Relaxed structures from a DFT study of interstitial H near the interface of orthorhombic Hf0.5Zr0.5O2(100) on amorphous Al2O3

They can include metastable forms and reference structures, such as a clean host or a free molecule. Learned potentials proposed many of the starting structures, and made any amorphous part.

A periodic cell (Al54HHf25O181Zr25, net moment 1 μB), relaxed in r2SCAN:
286
Lattice="11.3069 0 0 0.0483 11.343 0 0 0 24.4208" pbc="T T T"
O 7.096 4.008 0.045
O 6.227 1.595 0.075
O 1.367 3.393 0.134
O 8.623 6.141 0.141
O 3.624 8.19 0.121
O 7.54 8.738 0.064
O 4.512 10.772 0.096
O 4.685 4.5 0.215
O 10.106 10.031 0.386
O 8.992 2.185 0.506
O 11.125 6.412 0.485
O 1.82 10.98 0.516
Zr 1.919 1.652 1.134
Zr 4.143 6.409 1.076
Zr 6.351 11.17 1.117
Zr 8.868 4.265 1.156
Zr 11.119 8.26 1.248
Hf 1.091 5.058 1.415
Hf 5.528 3.073 1.461
Hf 7.554 7.241 1.496
Hf 3.245 9.743 1.47
Hf 9.888 0.609 1.562
O 3.8 1.826 1.771
O 8.167 10.957 1.922
O 10.658 4.044 2.051
O 1.561 8.609 2.064
O 5.942 6.176 2.216
O 9.436 7.938 2.408
O 0.427 1.144 2.492
O 2.797 5.656 2.533
O 5.07 10.248 2.501
O 7.311 3.418 2.551
O 6.056 1.231 2.704
O 3.879 8.017 2.732
O 1.643 3.404 2.761
O 8.37 5.692 2.777
O 10.558 10.302 2.873
O 0.367 6.448 3.053
O 7.081 8.571 3.075
O 2.64 10.952 3.122
O 9.398 1.767 3.208
O 4.871 3.951 3.202
Zr 8.807 9.663 3.738
Zr 4.329 0.655 3.78
Zr 11.156 2.896 3.788
Zr 2.124 7.448 3.803
Zr 6.599 5.142 3.873
Hf 7.574 1.859 4.101
Hf 3.068 4.103 4.126
Hf 9.887 6.374 4.08
Hf 5.336 8.656 4.123
Hf 0.802 10.908 4.115
O 3.152 2.044 4.613
O 9.993 4.343 4.635
O 0.939 8.869 4.638
O 7.703 11.133 4.597
O 5.441 6.624 4.688
O 0.143 1.29 5.137
O 2.408 5.84 5.131
O 9.219 8.101 5.085
O 4.685 10.4 5.143
O 6.939 3.546 5.188
O 5.79 1.325 5.353
O 1.302 3.571 5.391
O 8.1 5.844 5.372
O 3.561 8.137 5.382
O 10.361 10.378 5.431
O 8.842 2.022 5.825
O 4.351 4.298 5.828
O 11.131 6.562 5.796
O 6.643 8.853 5.79
O 2.093 11.086 5.831
Zr 1.943 1.801 6.429
Zr 8.747 4.093 6.429
Zr 4.224 6.37 6.426
Zr 11.007 8.638 6.417
Zr 6.501 10.923 6.412
Hf 9.976 0.611 6.746
Hf 0.961 5.149 6.737
Hf 7.762 7.423 6.728
Hf 5.489 2.879 6.761
Hf 3.253 9.702 6.767
O 6.087 6.249 7.242
O 3.792 1.71 7.284
O 10.59 3.983 7.29
O 1.547 8.559 7.281
O 8.332 10.81 7.296
O 2.738 5.647 7.722
O 0.46 1.097 7.757
O 7.264 3.41 7.773
O 9.529 7.939 7.766
O 5.067 10.177 7.821
O 6.173 1.149 8.018
O 8.461 5.667 7.993
O 3.905 7.948 8.01
O 10.67 10.186 8.028
O 1.615 3.386 8.054
O 9.398 1.778 8.481
O 4.896 3.985 8.487
O 0.375 6.287 8.451
O 7.161 8.497 8.454
O 2.679 10.795 8.499
Zr 6.627 5.166 9.024
Zr 2.123 7.381 9.021
Zr 4.403 0.568 9.053
Zr 11.108 2.862 9.063
Zr 8.842 9.712 9.083
Hf 0.822 10.825 9.313
Hf 7.602 1.862 9.423
Hf 3.099 3.997 9.377
Hf 9.886 6.397 9.364
Hf 5.385 8.583 9.419
O 5.363 6.535 9.83
O 3.172 1.952 9.929
O 0.931 8.806 9.913
O 10.063 4.37 9.998
O 7.707 11.182 9.958
O 0.171 1.194 10.337
O 2.437 5.724 10.257
O 7.01 3.596 10.368
O 9.309 8.114 10.436
O 4.728 10.33 10.549
O 8.064 5.897 10.557
O 10.31 10.439 10.642
O 5.74 1.371 10.711
O 1.308 3.478 10.732
O 3.521 8.06 10.679
O 6.795 8.9 11.007
O 8.884 2.028 11.174
O 4.355 4.231 11.22
O 11.131 6.61 11.186
O 2.092 10.905 11.208
Zr 1.883 1.552 11.544
Zr 4.107 6.273 11.649
Zr 8.629 4.17 11.666
Zr 11.07 8.762 11.655
Zr 6.527 10.875 11.695
Hf 0.811 5.058 11.894
Hf 7.894 7.431 11.969
Hf 3.403 9.548 12.119
Hf 10.019 0.62 12.167
Hf 5.345 2.742 12.209
O 5.916 6.854 12.341
O 10.464 4.128 12.663
O 8.454 10.683 12.709
O 3.438 1.974 12.766
O 2.357 5.925 12.755
O 1.512 8.54 12.803
O 0.385 1.638 12.96
O 7.093 3.418 12.98
O 8.34 5.727 13.114
O 11.113 10.361 13.135
O 6.125 0.94 13.218
O 9.693 8.093 13.152
O 5.215 9.795 13.225
O 3.82 7.711 13.449
O 9.413 1.992 13.923
O 1.374 3.866 13.935
Al 5.636 7.824 13.887
O 7.404 8.263 13.85
O 2.873 10.463 13.904
Al 10.961 2.982 13.953
O 4.417 3.83 14.12
Al 2.111 7.174 14.055
Al 8.694 9.521 14.079
Al 2.91 2.908 14.185
Al 1.207 9.929 14.194
Al 7.899 2.739 14.37
O 0.322 6.377 14.483
Al 7.686 5.763 14.749
Al 6.412 0.335 14.836
O 5.938 6.103 14.794
Al 10.191 7.363 14.756
Al 4.23 9.955 14.994
Al 4.487 5.19 15.193
O 1.577 8.436 15.3
O 7.804 10.57 15.27
O 8.063 4.157 15.43
Al 0.972 4.963 15.407
O 2.768 5.829 15.38
O 10.036 9.059 15.435
O 6.98 1.824 15.513
O 5.277 8.526 15.494
O 2.413 2.101 15.567
O 10.798 3.887 15.593
O 0.786 10.989 15.648
O 8.938 6.595 15.756
O 5.083 11.321 15.81
Al 1.699 0.901 16.501
O 3.246 9.938 16.518
Al 9.359 4.022 16.643
Al 11.041 9.963 16.599
O 4.469 4.88 16.947
Al 2.227 8.637 16.95
Al 6.138 8.148 16.981
Al 8.247 10.304 16.957
Al 7.332 1.99 17.2
O 9.084 2.35 17.244
O 1.177 5.208 17.232
O 7.873 8.635 17.337
O 6.657 6.462 17.423
Al 2.936 5.65 17.457
O 9.848 10.919 17.465
Al 4.357 10.995 17.479
O 0.516 1.422 17.738
Al 8.561 6.883 17.679
O 7.351 0.298 17.773
O 3.088 7.37 17.781
O 0.734 9.161 17.826
O 2.809 0.62 17.864
Al 5.96 4.855 17.902
O 5.344 9.408 17.904
O 6.459 3.204 17.966
O 8.95 5.068 18.006
Al 10.155 1.247 18.117
O 10.341 7.122 18.267
Al 0.23 5.822 18.606
O 5.078 0.286 18.992
Al 1.669 1.07 19.177
O 3.111 5.324 19.293
Al 0.058 8.317 19.305
Al 6.895 0.075 19.464
O 1.214 6.97 19.512
Al 4.971 9.193 19.572
O 10.152 2.035 19.747
O 5.875 4.949 19.67
O 7.973 6.821 19.709
O 1.66 2.814 19.766
O 10.838 4.679 19.755
Al 3.052 7.216 19.757
O 3.206 9.187 19.828
Al 9.033 5.109 19.945
O 4.972 7.464 19.866
O 0.545 11.186 19.99
O 9.843 8.897 20.12
O 8.692 0.099 20.176
Al 3.037 3.864 20.241
O 4.442 2.826 20.316
Al 6.305 6.469 20.337
O 6.405 9.953 20.3
Al 4.473 1.07 20.438
O 6.772 1.613 20.361
Al 0.045 3.14 20.393
Al 6.264 3.373 20.432
O 8.134 3.662 20.356
O 2.792 0.53 20.515
Al 8.564 1.919 20.639
Al 10.256 10.582 20.663
Al 2.064 10.233 20.752
O 0.835 8.928 20.975
Al 8.912 7.688 21.103
O 9.32 5.983 21.537
O 3.043 7.156 21.819
O 2.499 4.267 21.935
O 5.052 0.261 21.958
O 7.757 8.707 22.022
Al 6.342 10.224 22.026
O 0.164 2.709 22.11
O 6.423 6.272 22.075
O 6.196 3.561 22.261
O 8.651 1.948 22.448
O 0.474 6.313 22.428
Al 0.312 8.074 22.405
O 2.805 10.087 22.419
O 10.325 10.541 22.421
O 5.313 8.889 22.569
Al 2.137 5.873 22.652
Al 3.601 8.54 22.813
H 8.018 0.386 22.894
Al 1.761 2.942 22.89
O 9.893 7.956 22.868
Al 3.675 0.13 23.101
Al 6.612 7.779 23.114
O 7.609 10.91 23.209
Al 10.055 5.976 23.268
O 2.736 1.583 23.365
Al 10.159 2.441 23.445
Al 7.224 2.589 23.386
Al 6.024 5.022 23.403
Al 8.949 9.488 23.402
O 9.974 4.201 23.727
O 0.838 8.897 23.834
Al 0.277 10.646 23.839
O 11.13 1.068 24.232
O 5.92 6.711 24.335
O 2.424 5.837 24.382

A periodic cell (Al54HHf25O181Zr25, charge -1), relaxed in r2SCAN:
286
Lattice="11.3069 0 0 0.0483 11.343 0 0 0 24.4208" pbc="T T T"
O 6.163 1.562 0.1
O 3.637 8.186 0.099
O 7.643 8.532 0.1
O 4.491 10.767 0.116
O 1.403 3.425 0.181
O 4.726 4.468 0.201
O 8.636 6.03 0.167
O 10.102 10.079 0.395
O 9.1 2.144 0.535
O 11.153 6.47 0.522
O 1.876 10.99 0.496
Zr 4.159 6.375 1.025
Zr 6.417 11.107 1.001
Zr 1.917 1.66 1.14
Zr 8.856 4.177 1.105
Zr 11.106 8.334 1.245
Hf 5.562 3.029 1.417
Hf 1.066 5.07 1.415
Hf 9.896 0.588 1.547
Hf 7.566 7.143 1.5
Hf 3.269 9.715 1.47
O 3.795 1.801 1.811
O 8.194 10.928 2.021
O 10.648 4.057 2.099
O 1.567 8.584 2.069
O 5.932 6.098 2.204
O 9.45 7.877 2.429
O 0.423 1.104 2.497
O 7.312 3.373 2.532
O 2.802 5.619 2.518
O 5.088 10.192 2.505
O 6.07 1.199 2.733
O 3.888 7.969 2.727
O 1.636 3.371 2.785
O 8.373 5.619 2.809
O 10.605 10.209 2.87
O 0.389 6.393 3.119
O 7.096 8.501 3.101
O 2.65 10.916 3.138
O 9.409 1.733 3.24
O 4.882 3.897 3.219
Zr 4.35 0.63 3.736
Zr 8.805 9.632 3.699
Zr 11.147 2.879 3.778
Zr 2.131 7.409 3.784
Zr 6.587 5.094 3.859
Hf 7.57 1.812 4.074
Hf 3.081 4.068 4.101
Hf 9.881 6.34 4.064
Hf 5.336 8.638 4.091
Hf 0.814 10.876 4.107
O 3.172 2.005 4.638
O 7.72 11.088 4.647
O 10.01 4.313 4.683
O 5.445 6.59 4.689
O 0.964 8.839 4.66
O 0.155 1.26 5.144
O 2.425 5.804 5.131
O 9.221 8.068 5.097
O 4.692 10.374 5.143
O 6.952 3.501 5.186
O 5.805 1.283 5.388
O 1.314 3.537 5.414
O 8.095 5.808 5.391
O 3.566 8.109 5.385
O 10.369 10.351 5.439
O 8.844 1.996 5.849
O 4.358 4.27 5.843
O 11.131 6.542 5.821
O 6.628 8.826 5.813
O 2.093 11.064 5.852
Zr 1.953 1.775 6.415
Zr 8.755 4.064 6.421
Zr 4.236 6.345 6.408
Zr 11.016 8.608 6.402
Zr 6.515 10.884 6.4
Hf 9.99 0.593 6.731
Hf 0.97 5.127 6.727
Hf 7.778 7.4 6.713
Hf 3.27 9.678 6.748
Hf 5.504 2.856 6.75
O 3.793 1.695 7.309
O 10.592 3.962 7.316
O 6.091 6.232 7.254
O 1.548 8.557 7.299
O 8.326 10.799 7.322
O 2.741 5.639 7.719
O 0.461 1.091 7.757
O 7.266 3.391 7.78
O 9.532 7.931 7.773
O 5.058 10.179 7.819
O 8.463 5.651 8.002
O 3.914 7.935 8.009
O 10.661 10.181 8.04
O 6.155 1.134 8.051
O 1.621 3.368 8.066
O 9.407 1.746 8.502
O 4.903 3.96 8.501
O 0.384 6.269 8.464
O 7.17 8.486 8.463
O 2.693 10.785 8.512
Zr 6.631 5.148 9.025
Zr 2.131 7.369 9.017
Zr 4.396 0.567 9.06
Zr 11.113 2.85 9.069
Zr 8.848 9.699 9.091
Hf 0.829 10.808 9.307
Hf 7.611 1.845 9.431
Hf 3.104 3.993 9.374
Hf 9.892 6.38 9.361
Hf 5.392 8.569 9.413
O 5.373 6.524 9.835
O 0.936 8.796 9.92
O 3.196 1.953 9.951
O 10.069 4.354 10.012
O 7.713 11.165 9.98
O 0.191 1.174 10.333
O 2.449 5.714 10.252
O 7.011 3.575 10.377
O 9.308 8.1 10.425
O 4.745 10.32 10.527
O 8.063 5.88 10.559
O 10.303 10.426 10.636
O 5.738 1.341 10.733
O 1.309 3.465 10.739
O 3.526 8.053 10.674
O 6.795 8.89 11.012
O 8.889 2.013 11.181
O 4.362 4.22 11.238
O 11.124 6.596 11.195
O 2.113 10.901 11.201
Zr 1.886 1.54 11.553
Zr 8.623 4.161 11.677
Zr 4.106 6.266 11.652
Zr 11.067 8.75 11.656
Zr 6.522 10.86 11.721
Hf 0.8 5.04 11.908
Hf 7.885 7.417 11.973
Hf 3.398 9.531 12.126
Hf 10.018 0.613 12.182
Hf 5.341 2.732 12.234
O 5.909 6.842 12.35
O 10.449 4.11 12.681
O 2.347 5.934 12.737
O 8.451 10.684 12.711
O 3.427 1.968 12.787
O 1.511 8.534 12.798
O 0.397 1.635 12.959
O 7.1 3.388 12.998
O 8.319 5.715 13.119
O 9.675 8.088 13.132
O 11.126 10.359 13.111
O 6.105 0.919 13.233
O 5.203 9.794 13.197
O 3.819 7.704 13.449
O 7.384 8.273 13.832
O 9.429 1.96 13.925
O 1.365 3.883 13.912
Al 5.63 7.81 13.908
O 2.868 10.454 13.904
Al 10.97 2.969 13.975
O 4.403 3.817 14.141
Al 2.105 7.168 14.057
Al 8.669 9.517 14.089
Al 2.886 2.909 14.201
Al 1.198 9.928 14.203
Al 7.93 2.731 14.394
O 0.3 6.373 14.47
Al 10.178 7.37 14.746
Al 7.69 5.741 14.773
O 5.933 6.087 14.799
Al 6.392 0.355 14.871
Al 4.211 9.971 15.022
Al 4.46 5.199 15.195
O 2.743 5.843 15.343
O 1.578 8.438 15.295
O 7.762 10.558 15.26
O 8.137 4.148 15.431
Al 0.96 4.97 15.412
O 10.039 9.071 15.389
O 7.002 1.827 15.525
O 5.267 8.546 15.507
O 2.311 2.128 15.569
O 10.82 3.849 15.619
O 0.76 10.997 15.629
O 8.91 6.64 15.737
O 4.994 0.011 15.82
Al 1.607 0.93 16.525
O 3.228 9.961 16.534
Al 10.993 9.995 16.588
Al 9.384 3.955 16.707
O 4.412 4.936 16.945
Al 6.102 8.185 17.03
Al 2.199 8.669 16.955
Al 8.177 10.321 16.961
Al 7.296 2.006 17.24
O 1.162 5.273 17.223
O 9.046 2.313 17.349
O 7.845 8.65 17.336
O 6.648 6.497 17.415
O 9.775 10.901 17.43
Al 2.909 5.711 17.487
Al 4.308 11.021 17.517
O 7.218 0.285 17.73
Al 8.564 6.913 17.666
O 0.393 1.377 17.757
O 6.426 3.318 17.808
O 3.115 7.43 17.764
O 0.716 9.221 17.808
O 2.747 0.665 17.867
Al 5.91 4.931 17.878
O 9.031 5.113 17.985
O 5.346 9.462 17.959
O 10.335 7.212 18.239
Al 10.043 1.15 18.323
Al 0.215 5.913 18.589
O 4.986 0.259 19.08
Al 1.559 1.123 19.165
O 3.101 5.406 19.302
Al 0.039 8.394 19.305
Al 6.884 0.157 19.465
O 1.229 7.067 19.461
O 5.803 5.019 19.635
O 1.653 2.903 19.7
O 8.003 6.837 19.708
Al 5.027 9.346 19.676
O 10.199 2.223 19.785
O 10.874 4.818 19.797
Al 3.083 7.313 19.761
O 8.828 0.261 19.91
O 5.023 7.579 19.882
O 3.222 9.264 19.856
O 6.88 1.795 20.042
Al 9.061 5.204 19.961
O 0.447 11.191 19.95
O 9.817 8.934 20.133
O 4.412 2.844 20.23
Al 3.038 3.921 20.213
O 8.088 3.828 20.323
Al 6.316 6.513 20.331
Al 0.094 3.28 20.43
Al 6.236 3.443 20.366
O 2.623 0.597 20.523
Al 4.292 1.106 20.451
O 6.453 10.133 20.454
Al 8.599 2.104 20.604
Al 10.199 10.615 20.675
Al 2.017 10.264 20.757
O 0.811 8.956 20.986
Al 8.929 7.715 21.151
O 9.347 6.022 21.579
O 3.075 7.211 21.8
O 2.548 4.317 21.925
O 4.785 0.335 21.966
O 7.804 8.71 22.047
H 6.92 0.939 22.133
O 0.257 2.791 22.12
O 6.436 6.285 22.061
O 6.115 3.542 22.174
Al 6.309 10.608 22.202
O 8.8 2.192 22.368
O 0.509 6.35 22.44
Al 0.309 8.104 22.43
O 2.73 10.095 22.433
O 10.254 10.572 22.425
Al 2.175 5.927 22.634
O 5.345 9.015 22.574
Al 3.651 8.598 22.794
Al 1.81 3.025 22.929
O 9.919 7.97 22.943
Al 7.111 2.32 23.131
Al 6.606 7.832 23.091
Al 3.532 0.128 23.195
Al 10.085 5.997 23.308
O 2.723 1.644 23.431
Al 10.213 2.477 23.418
Al 6.088 4.96 23.36
Al 8.859 9.514 23.441
O 7.425 10.728 23.642
O 10.124 4.227 23.803
Al 0.254 10.677 23.806
O 0.829 8.946 23.851
O 11.2 1.085 24.208
O 7.139 3.838 24.343
O 5.918 6.686 24.306
O 2.44 5.832 24.366

A periodic cell (Al54HHf25O181Zr25, charge -1), relaxed in r2SCAN:
286
Lattice="11.3069 0 0 0.0483 11.343 0 0 0 24.4208" pbc="T T T"
O 7.133 3.974 0.008
O 6.189 1.627 0.072
O 3.66 8.2 0.101
O 7.609 8.603 0.123
O 4.481 10.811 0.12
O 1.438 3.414 0.166
O 4.708 4.484 0.203
O 8.662 6.09 0.184
O 10.112 10.101 0.405
O 8.988 2.166 0.469
O 11.165 6.451 0.521
O 1.805 10.99 0.552
Zr 6.426 11.123 0.936
Zr 4.162 6.397 1.041
Zr 1.929 1.645 1.137
Zr 8.883 4.231 1.139
Zr 11.115 8.324 1.216
Hf 5.547 3.056 1.445
Hf 1.101 5.063 1.415
Hf 9.879 0.623 1.547
Hf 7.575 7.183 1.516
Hf 3.261 9.735 1.454
O 3.8 1.828 1.813
O 8.184 10.953 2.006
O 10.675 4.026 2.06
O 1.562 8.58 2.06
O 5.943 6.132 2.217
O 9.47 7.907 2.43
O 0.42 1.138 2.498
O 7.317 3.405 2.544
O 2.819 5.629 2.522
O 5.092 10.203 2.49
O 6.071 1.225 2.712
O 3.881 7.987 2.725
O 1.648 3.39 2.789
O 8.392 5.648 2.809
O 10.589 10.27 2.868
O 0.396 6.376 3.116
O 7.107 8.519 3.112
O 2.652 10.935 3.129
O 9.401 1.774 3.216
O 4.888 3.926 3.229
Zr 4.362 0.636 3.725
Zr 8.811 9.659 3.701
Zr 11.163 2.889 3.782
Zr 2.128 7.42 3.785
Zr 6.601 5.118 3.868
Hf 7.565 1.833 4.071
Hf 3.086 4.077 4.115
Hf 9.897 6.366 4.077
Hf 5.335 8.655 4.084
Hf 0.814 10.893 4.099
O 3.18 2.011 4.635
O 0.95 8.851 4.644
O 7.723 11.109 4.642
O 10.017 4.33 4.668
O 5.448 6.606 4.692
O 0.154 1.272 5.136
O 2.425 5.815 5.131
O 9.223 8.089 5.099
O 4.693 10.386 5.136
O 6.95 3.518 5.188
O 5.808 1.295 5.382
O 1.321 3.543 5.417
O 8.104 5.822 5.389
O 3.563 8.122 5.378
O 10.37 10.366 5.438
O 8.849 2.01 5.838
O 11.137 6.556 5.822
O 6.627 8.84 5.811
O 2.09 11.069 5.846
O 4.358 4.279 5.851
Zr 1.958 1.777 6.416
Zr 8.758 4.074 6.42
Zr 4.238 6.358 6.409
Zr 11.013 8.624 6.406
Zr 6.514 10.894 6.4
Hf 9.987 0.604 6.731
Hf 0.972 5.133 6.73
Hf 7.776 7.412 6.714
Hf 3.269 9.687 6.745
Hf 5.504 2.863 6.755
O 3.794 1.7 7.308
O 10.592 3.967 7.313
O 6.094 6.236 7.252
O 1.548 8.563 7.293
O 8.324 10.808 7.32
O 0.46 1.096 7.749
O 2.741 5.646 7.714
O 7.27 3.396 7.777
O 9.532 7.936 7.77
O 5.057 10.187 7.812
O 8.464 5.655 8
O 3.914 7.94 8
O 10.658 10.187 8.037
O 6.153 1.14 8.053
O 1.621 3.373 8.068
O 9.404 1.75 8.501
O 4.904 3.958 8.505
O 0.384 6.268 8.463
O 7.169 8.492 8.459
O 2.691 10.79 8.506
Zr 6.635 5.146 9.027
Zr 2.132 7.368 9.014
Zr 4.397 0.566 9.065
Zr 11.115 2.85 9.071
Zr 8.848 9.701 9.093
Hf 0.829 10.806 9.306
Hf 7.611 1.839 9.438
Hf 3.106 3.985 9.38
Hf 9.892 6.373 9.364
Hf 5.392 8.566 9.41
O 5.372 6.521 9.826
O 0.929 8.792 9.913
O 3.19 1.947 9.951
O 10.07 4.347 10.02
O 7.706 11.16 9.981
O 2.452 5.71 10.244
O 0.191 1.173 10.323
O 7.012 3.571 10.379
O 9.304 8.093 10.418
O 4.742 10.313 10.515
O 8.065 5.87 10.56
O 10.296 10.423 10.634
O 5.731 1.335 10.747
O 1.307 3.46 10.745
O 3.521 8.046 10.658
O 6.793 8.883 11.009
O 8.882 2.001 11.186
O 4.361 4.207 11.245
O 11.121 6.584 11.194
O 2.106 10.895 11.191
Zr 1.876 1.532 11.556
Zr 4.095 6.256 11.643
Zr 8.614 4.147 11.69
Zr 11.06 8.742 11.653
Zr 6.513 10.851 11.73
Hf 0.782 5.025 11.919
Hf 7.88 7.407 11.969
Hf 3.389 9.52 12.113
Hf 10.004 0.599 12.195
Hf 5.332 2.722 12.258
O 5.907 6.821 12.335
O 10.44 4.092 12.694
O 2.342 5.903 12.737
O 8.442 10.668 12.724
O 3.418 1.949 12.791
O 1.503 8.514 12.789
O 0.384 1.621 12.957
O 7.096 3.37 13.019
O 8.312 5.701 13.122
O 9.663 8.068 13.117
O 11.124 10.344 13.102
O 5.192 9.786 13.166
O 6.115 0.911 13.252
O 3.81 7.681 13.413
O 7.37 8.256 13.828
O 9.418 1.938 13.935
O 1.356 3.856 13.928
Al 5.616 7.788 13.882
O 2.861 10.439 13.888
Al 10.959 2.946 13.99
Al 2.102 7.146 14.052
Al 8.655 9.496 14.102
Al 2.875 2.876 14.217
O 4.399 3.78 14.156
Al 1.193 9.91 14.198
Al 7.917 2.703 14.425
O 0.297 6.351 14.459
Al 10.168 7.342 14.727
Al 7.681 5.716 14.776
O 5.923 6.067 14.79
Al 6.401 0.34 14.887
Al 4.191 9.969 15.021
Al 4.458 5.17 15.202
O 2.74 5.815 15.344
O 1.588 8.419 15.284
O 7.746 10.526 15.279
O 8.127 4.13 15.445
Al 0.945 4.95 15.416
O 10.045 9.039 15.364
O 5.226 8.519 15.463
O 7.024 1.788 15.58
O 2.301 2.077 15.571
O 10.803 3.831 15.63
O 0.754 10.977 15.618
O 8.906 6.618 15.732
O 5.04 11.342 15.812
Al 1.633 0.872 16.549
O 3.177 10.008 16.518
Al 10.981 9.974 16.565
Al 9.367 3.928 16.73
Al 2.193 8.675 16.948
O 4.411 4.913 16.953
Al 6.095 8.146 16.971
Al 8.157 10.307 16.992
O 1.144 5.261 17.223
Al 7.295 1.943 17.316
O 7.83 8.621 17.309
O 9.047 2.293 17.385
O 6.644 6.464 17.405
O 9.771 10.891 17.376
Al 2.898 5.691 17.474
Al 4.331 11.015 17.513
Al 8.554 6.903 17.657
O 3.076 7.409 17.742
O 7.224 0.233 17.83
O 0.427 1.314 17.797
O 6.435 3.29 17.825
O 0.703 9.216 17.802
O 5.264 9.398 17.84
O 2.806 0.694 17.89
Al 5.908 4.898 17.897
O 9.037 5.108 18.003
Al 10.058 1.12 18.341
O 10.319 7.215 18.254
Al 0.202 5.912 18.586
O 5.022 0.148 19.109
Al 1.633 1.128 19.2
O 3.091 5.38 19.293
Al 0.043 8.394 19.305
O 1.215 7.059 19.471
Al 4.966 9.277 19.542
Al 7.024 0.033 19.645
O 1.693 2.898 19.728
O 5.833 4.991 19.662
O 7.981 6.857 19.715
Al 3.055 7.284 19.744
O 9.011 0.282 19.781
O 10.239 2.269 19.786
O 10.885 4.844 19.828
O 4.944 7.508 19.824
O 3.182 9.234 19.811
Al 9.068 5.223 19.975
O 0.554 11.213 20.017
O 6.921 1.77 20.065
O 9.832 8.961 20.148
Al 3.086 3.908 20.227
O 6.471 9.791 20.234
O 4.471 2.836 20.279
Al 6.285 6.526 20.319
Al 4.423 1.081 20.442
Al 0.13 3.303 20.436
Al 6.289 3.427 20.418
O 8.126 3.831 20.363
O 2.739 0.602 20.562
Al 8.639 2.106 20.581
Al 10.291 10.633 20.689
Al 2.066 10.272 20.768
O 0.82 8.974 20.996
Al 8.902 7.759 21.129
H 7.526 0.048 21.381
O 9.334 6.078 21.584
O 3.067 7.207 21.811
O 5.067 0.327 21.932
O 2.562 4.313 21.934
Al 6.522 10.34 22.006
O 0.261 2.791 22.131
O 6.431 6.305 22.059
O 7.807 8.776 22.084
O 6.215 3.526 22.243
O 8.741 2.098 22.367
O 0.499 6.362 22.446
Al 0.305 8.121 22.43
O 2.836 10.118 22.419
O 10.294 10.608 22.439
Al 2.165 5.925 22.64
O 5.373 8.969 22.572
Al 3.676 8.587 22.788
Al 1.843 2.989 22.918
O 9.916 8.009 22.978
Al 3.723 0.16 23.081
Al 6.62 7.819 23.127
Al 10.082 6.022 23.305
O 2.774 1.601 23.399
Al 7.277 2.505 23.352
Al 10.2 2.475 23.397
Al 6.064 4.997 23.374
Al 8.881 9.582 23.47
O 7.442 10.818 23.599
O 10.061 4.229 23.763
O 0.855 8.964 23.839
Al 0.273 10.7 23.833
O 11.169 1.121 24.232
O 5.935 6.686 24.323
O 2.442 5.851 24.374
